Relaxed structures from a DFT study of Hg on Al's site in AlN (P63mc)

They can include metastable forms, forms that only their symmetry keeps from distorting, and reference structures, such as a clean host or a free molecule. Many lattices were held, and may come from another functional. Learned potentials proposed many of the starting structures, and made any amorphous part.

A supercell with the defect (79 Al, 1 Hg and 80 N atoms, charge -1), relaxed in r2SCAN:
160
Lattice="-12.4285 0 0 6.2142 -5.3817 9.9579 -1.5536 13.4542 0" pbc="T T T"
Al -12.437 1.831 0.003
Al -9.313 1.829 0.002
Al -7.752 4.494 0
Al -1.565 4.498 0
Al -12.429 7.177 0
Al -9.313 7.157 0.003
Al -3.12 7.162 -0.001
Al -9.295 12.546 0.001
Al -3.134 12.548 0.001
Al -6.214 12.561 0.007
Hg -12.427 12.562 0.068
N -7.768 -0.902 1.909
N -4.661 -0.894 1.906
N -1.553 -0.9 1.909
N -9.324 1.798 1.91
N -6.217 1.788 1.899
N -3.104 1.791 1.901
N 0.002 1.8 1.912
N -10.877 4.485 1.901
N -7.762 4.485 1.901
N -4.66 4.479 1.897
N -1.557 4.487 1.901
N -9.32 7.168 1.902
N -6.212 7.175 1.896
N -3.111 7.169 1.9
N 0 7.179 1.9
N -10.872 9.865 1.905
N -7.768 9.867 1.899
N -4.661 9.869 1.9
N -1.557 9.865 1.906
N -10.875 -0.897 2.292
Al -7.775 0.892 2.493
Al -4.66 0.897 2.491
Al -1.546 0.893 2.494
Al -9.321 3.591 2.489
Al -6.214 3.581 2.483
Al -3.105 3.585 2.487
Al -0.003 3.592 2.494
Al -10.877 6.278 2.487
Al -7.764 6.278 2.488
Al -4.662 6.274 2.487
Al -1.553 6.28 2.487
Al -9.322 8.966 2.484
Al -6.213 8.971 2.484
Al -3.108 8.967 2.483
Al 0 8.977 2.493
Al -7.766 11.662 2.491
Al -4.662 11.663 2.491
Al -10.875 0.923 2.558
Al -10.853 11.646 2.556
Al -1.575 11.646 2.556
N -6.209 -1.789 4.388
N -3.112 -1.789 4.388
N -7.769 0.897 4.397
N -4.66 0.897 4.392
N -1.551 0.898 4.398
N -9.322 3.594 4.386
N -6.213 3.58 4.375
N -3.103 3.585 4.384
N -0.004 3.597 4.396
N -7.765 6.278 4.384
N -4.662 6.274 4.383
N -1.552 6.278 4.383
N 1.55 6.277 4.383
N -9.321 8.965 4.377
N -6.214 8.971 4.382
N -3.107 8.965 4.377
N 0 8.97 4.395
N -9.286 -1.816 4.451
N -0.036 -1.816 4.451
N 1.552 0.94 4.453
Al 1.553 -0.898 4.936
Al -7.756 -0.896 5.001
Al -4.66 -0.898 4.983
Al -1.565 -0.896 5.001
Al -9.315 1.806 5
Al -6.214 1.792 4.981
Al -3.106 1.793 4.982
Al -0.007 1.807 5.002
Al -7.764 4.48 4.967
Al -4.662 4.475 4.966
Al -1.557 4.49 4.982
Al 1.555 4.487 4.983
Al -9.324 7.176 4.967
Al -6.213 7.177 4.979
Al -3.105 7.176 4.966
Al 0 7.175 4.98
Al -7.773 9.868 4.967
Al -4.655 9.869 4.967
Al -1.56 9.852 5
Al 1.56 9.853 5
N -7.765 4.464 6.849
N -4.661 4.463 6.848
N -9.334 7.184 6.849
N -3.094 7.184 6.848
N -6.232 -3.579 6.85
N -3.089 -3.579 6.85
N 0.002 -3.598 6.894
N 3.106 -3.597 6.895
N -7.763 -0.89 6.893
N -4.66 -0.901 6.884
N -1.558 -0.891 6.893
N 1.553 -0.898 6.866
N -6.212 1.789 6.88
N -3.107 1.79 6.879
N -0.007 1.802 6.896
N 3.113 1.796 6.893
N -1.557 4.487 6.882
N 1.556 4.487 6.883
N -6.213 7.176 6.873
N 0 7.173 6.875
Al -7.789 6.264 7.441
Al -4.638 6.263 7.44
Al -6.214 8.998 7.441
Al -6.216 -1.797 7.479
Al -3.105 -1.797 7.479
Al 0.003 -1.795 7.458
Al 3.104 -1.793 7.459
Al -7.766 0.9 7.478
Al -4.66 0.894 7.472
Al -1.555 0.899 7.479
Al 1.553 0.892 7.459
Al -6.213 3.589 7.464
Al -3.111 3.585 7.474
Al -0.001 3.595 7.477
Al 3.111 3.59 7.479
Al -1.556 6.284 7.474
Al 1.556 6.284 7.474
Al -3.113 8.964 7.468
Al 0 8.962 7.477
Al 3.113 8.965 7.469
N -4.661 -4.192 9.263
N -4.416 6.131 9.261
N 4.416 6.134 9.262
N -1.556 -4.485 9.371
N 1.554 -4.482 9.376
N 4.662 -4.483 9.372
N -6.238 -1.754 9.374
N -3.083 -1.754 9.376
N 0.003 -1.798 9.366
N 3.104 -1.792 9.366
N -4.661 0.897 9.371
N -1.541 0.897 9.375
N 1.547 0.884 9.365
N 4.656 0.905 9.375
N -3.085 3.545 9.371
N -6.214 3.584 9.366
N 0.002 3.59 9.373
N 3.084 3.551 9.374
N -1.52 6.282 9.371
N 1.52 6.284 9.371
Al -0.003 -3.591 9.954
Al 3.11 -3.587 9.955
Al -4.662 -0.899 9.956
Al 1.551 -0.904 9.953
Al 0.005 1.797 9.954
Al -4.636 4.457 9.956
Al -1.555 4.487 9.953
Al 1.555 4.491 9.954
Al 4.637 4.459 9.957
